Relaxed surfaces of IrPt2Mo (C2/m)

Miller indices refer to the conventional cell with roughly a = 4.8 Å, b = 8.3 Å, c = 18.1 Å, beta = 95.1°. A slab's termination, or an adsorbate's site, needn't be the most stable one. Unless it was free, the lattice is the bulk crystal's, which may come from another functional.

A (001) slab (6 Ir, 6 Mo and 12 Pt atoms), relaxed in r2SCAN:
24
Lattice="4.795 0 0 -2.3975 4.1444 0 0 0 30.2985" pbc="T T F"
Pt 0.139 1.369 7.272
Pt 2.537 2.775 7.272
Ir 2.569 0 7.369
Mo 4.099 0 9.428
Ir 1.709 1.354 9.573
Ir -0.688 2.791 9.573
Mo 0.946 0 11.73
Pt 3.313 1.354 11.729
Pt 0.916 2.791 11.729
Mo 2.439 0 13.996
Pt 0.051 1.357 14.015
Pt 2.449 2.787 14.015
Mo 4.081 0 16.302
Pt 1.673 1.357 16.283
Pt -0.724 2.787 16.283
Mo 0.779 0 18.569
Pt 3.206 1.354 18.569
Pt 0.809 2.791 18.569
Ir 0.016 1.354 20.725
Ir 2.413 2.791 20.725
Mo 2.42 0 20.871
Ir 3.951 0 22.929
Pt 1.585 1.369 23.027
Pt -0.812 2.775 23.027

A (001) slab with H2O added as an adsorbate (2 H, 18 Ir, 18 Mo, 1 O and 36 Pt atoms), relaxed in r2SCAN with the first 36 atoms held:
75
Lattice="0 8.2888 0 -7.1925 4.1444 0 0 0 30.2985" pbc="T T F"
Pt -2.258 2.775 6.022
Pt -7.053 5.514 6.022
Pt -2.258 5.514 6.022
Pt -4.656 6.919 6.022
Pt -4.656 9.658 6.022
Pt -7.053 11.064 6.022
Ir -4.624 4.144 6.119
Ir -7.021 8.289 6.119
Ir -2.226 8.289 6.119
Mo -3.093 4.144 8.178
Mo -5.491 8.289 8.178
Mo -0.696 8.289 8.178
Ir -0.688 2.791 8.323
Ir -5.483 5.498 8.323
Ir -0.688 5.498 8.323
Ir -3.086 6.935 8.323
Ir -3.086 9.643 8.323
Ir -5.483 11.079 8.323
Pt -1.482 1.354 10.479
Pt -3.879 2.791 10.479
Mo -6.246 4.144 10.48
Mo -1.451 4.144 10.48
Pt -3.879 5.498 10.479
Pt -6.277 6.935 10.479
Pt -1.482 6.935 10.479
Mo -3.849 8.289 10.48
Pt -6.277 9.643 10.479
Mo -4.754 4.144 12.746
Mo -7.151 8.289 12.746
Mo -2.356 8.289 12.746
Pt -2.346 2.787 12.765
Pt -7.141 5.502 12.765
Pt -2.346 5.502 12.765
Pt -4.744 6.932 12.765
Pt -4.744 9.646 12.765
Pt -7.141 11.076 12.765
Pt -0.724 2.787 15.033
Pt -5.518 5.502 15.034
Pt -0.724 5.502 15.032
Pt -3.121 6.931 15.032
Mo -0.715 8.289 15.049
Pt -3.121 9.647 15.032
Pt -5.519 11.076 15.033
Mo -3.107 4.145 15.057
Mo -5.509 8.289 15.057
Pt -1.591 1.351 17.316
Pt -3.989 2.792 17.321
Mo -6.415 4.144 17.324
Mo -1.623 4.146 17.328
Pt -3.988 5.497 17.324
Pt -6.386 6.936 17.32
Pt -1.594 6.936 17.318
Mo -4.019 8.289 17.314
Pt -6.388 9.642 17.318
Ir -2.388 2.798 19.482
Ir -7.179 5.498 19.466
Ir -2.392 5.487 19.493
Ir -4.78 6.939 19.47
Ir -4.78 9.643 19.469
Ir -7.178 11.08 19.468
Mo -4.77 4.142 19.617
Mo -7.168 8.291 19.626
Mo -2.358 8.291 19.617
Ir -3.202 4.156 21.709
Ir -5.628 8.292 21.685
Ir -0.834 8.293 21.686
Pt -0.791 2.769 21.788
Pt -5.61 5.524 21.771
Pt -0.793 5.521 21.785
Pt -3.2 6.937 21.772
Pt -3.201 9.652 21.772
Pt -5.611 11.056 21.774
O -3.287 4.099 23.99
H -4.24 3.975 24.12
H -2.885 3.241 24.188

A (001) slab with NH3 added as an adsorbate (3 H, 18 Ir, 18 Mo, 1 N and 36 Pt atoms), relaxed in r2SCAN with the first 36 atoms held:
76
Lattice="0 8.2888 0 -7.1925 4.1444 0 0 0 30.2985" pbc="T T F"
Pt -2.258 2.775 6.022
Pt -7.053 5.514 6.022
Pt -2.258 5.514 6.022
Pt -4.656 6.919 6.022
Pt -4.656 9.658 6.022
Pt -7.053 11.064 6.022
Ir -4.624 4.144 6.119
Ir -7.021 8.289 6.119
Ir -2.226 8.289 6.119
Mo -3.093 4.144 8.178
Mo -5.491 8.289 8.178
Mo -0.696 8.289 8.178
Ir -0.688 2.791 8.323
Ir -5.483 5.498 8.323
Ir -0.688 5.498 8.323
Ir -3.086 6.935 8.323
Ir -3.086 9.643 8.323
Ir -5.483 11.079 8.323
Pt -1.482 1.354 10.479
Pt -3.879 2.791 10.479
Mo -6.246 4.144 10.48
Mo -1.451 4.144 10.48
Pt -3.879 5.498 10.479
Pt -6.277 6.935 10.479
Pt -1.482 6.935 10.479
Mo -3.849 8.289 10.48
Pt -6.277 9.643 10.479
Mo -4.754 4.144 12.746
Mo -7.151 8.289 12.746
Mo -2.356 8.289 12.746
Pt -2.346 2.787 12.765
Pt -7.141 5.502 12.765
Pt -2.346 5.502 12.765
Pt -4.744 6.932 12.765
Pt -4.744 9.646 12.765
Pt -7.141 11.076 12.765
Pt -0.725 2.787 15.03
Pt -5.521 5.501 15.033
Pt -0.725 5.502 15.03
Pt -3.122 6.931 15.03
Mo -0.718 8.289 15.047
Pt -3.122 9.646 15.03
Pt -5.521 11.076 15.033
Mo -3.109 4.144 15.056
Mo -5.511 8.289 15.058
Pt -1.59 1.35 17.313
Pt -3.987 2.792 17.318
Mo -6.409 4.144 17.33
Mo -1.62 4.144 17.327
Pt -3.987 5.496 17.319
Pt -6.389 6.935 17.317
Pt -1.59 6.938 17.313
Mo -4.017 8.288 17.31
Pt -6.389 9.642 17.317
Ir -2.395 2.803 19.486
Ir -7.185 5.498 19.47
Ir -2.396 5.484 19.488
Ir -4.78 6.935 19.464
Ir -4.78 9.642 19.464
Ir -7.185 11.078 19.47
Mo -4.765 4.143 19.611
Mo -7.177 8.288 19.624
Mo -2.359 8.288 19.616
Ir -3.198 4.143 21.733
Ir -5.63 8.289 21.68
Ir -0.836 8.289 21.687
Pt -0.788 2.766 21.79
Pt -5.612 5.524 21.761
Pt -0.791 5.522 21.788
Pt -3.202 6.934 21.772
Pt -3.202 9.646 21.768
Pt -5.615 11.052 21.765
N -3.279 4.139 23.9
H -4.243 4.054 24.204
H -2.744 3.357 24.26
H -2.889 5.007 24.252

A (001) slab with NH3 added as an adsorbate (3 H, 18 Ir, 18 Mo, 1 N and 36 Pt atoms), relaxed in r2SCAN with the first 36 atoms held:
76
Lattice="0 8.2888 0 -7.1925 4.1444 0 0 0 30.2985" pbc="T T F"
Pt -2.258 2.775 6.022
Pt -7.053 5.514 6.022
Pt -2.258 5.514 6.022
Pt -4.656 6.919 6.022
Pt -4.656 9.658 6.022
Pt -7.053 11.064 6.022
Ir -4.624 4.144 6.119
Ir -7.021 8.289 6.119
Ir -2.226 8.289 6.119
Mo -3.093 4.144 8.178
Mo -5.491 8.289 8.178
Mo -0.696 8.289 8.178
Ir -0.688 2.791 8.323
Ir -5.483 5.498 8.323
Ir -0.688 5.498 8.323
Ir -3.086 6.935 8.323
Ir -3.086 9.643 8.323
Ir -5.483 11.079 8.323
Pt -1.482 1.354 10.479
Pt -3.879 2.791 10.479
Mo -6.246 4.144 10.48
Mo -1.451 4.144 10.48
Pt -3.879 5.498 10.479
Pt -6.277 6.935 10.479
Pt -1.482 6.935 10.479
Mo -3.849 8.289 10.48
Pt -6.277 9.643 10.479
Mo -4.754 4.144 12.746
Mo -7.151 8.289 12.746
Mo -2.356 8.289 12.746
Pt -2.346 2.787 12.765
Pt -7.141 5.502 12.765
Pt -2.346 5.502 12.765
Pt -4.744 6.932 12.765
Pt -4.744 9.646 12.765
Pt -7.141 11.076 12.765
Pt -0.723 2.785 15.034
Pt -5.518 5.501 15.028
Pt -0.722 5.501 15.035
Pt -3.12 6.933 15.03
Pt -3.12 9.648 15.036
Pt -5.518 11.076 15.034
Mo -3.107 4.142 15.059
Mo -5.507 8.288 15.056
Mo -0.711 8.292 15.059
Pt -1.586 1.358 17.336
Pt -3.971 2.788 17.34
Mo -6.407 4.143 17.312
Mo -1.614 4.145 17.319
Pt -3.984 5.494 17.31
Pt -6.383 6.934 17.318
Pt -1.587 6.94 17.312
Mo -4.008 8.294 17.316
Pt -6.375 9.642 17.317
Ir -2.333 2.806 19.534
Ir -7.165 5.499 19.5
Ir -2.381 5.505 19.462
Ir -4.773 6.931 19.463
Ir -4.784 9.638 19.473
Ir -7.172 11.081 19.454
Mo -4.769 4.152 19.614
Mo -7.161 8.281 19.616
Mo -2.363 8.271 19.625
Ir -3.264 4.149 21.683
Ir -5.625 8.306 21.668
Ir -0.855 8.254 21.684
Pt -0.868 2.757 21.839
Pt -5.603 5.516 21.771
Pt -0.815 5.524 21.775
Pt -3.218 6.91 21.797
Pt -3.239 9.642 21.785
Pt -5.616 11.07 21.783
N -0.704 2.728 24.032
H -7.135 6.271 24.325
H -1.575 2.386 24.42
H -0.533 3.675 24.352
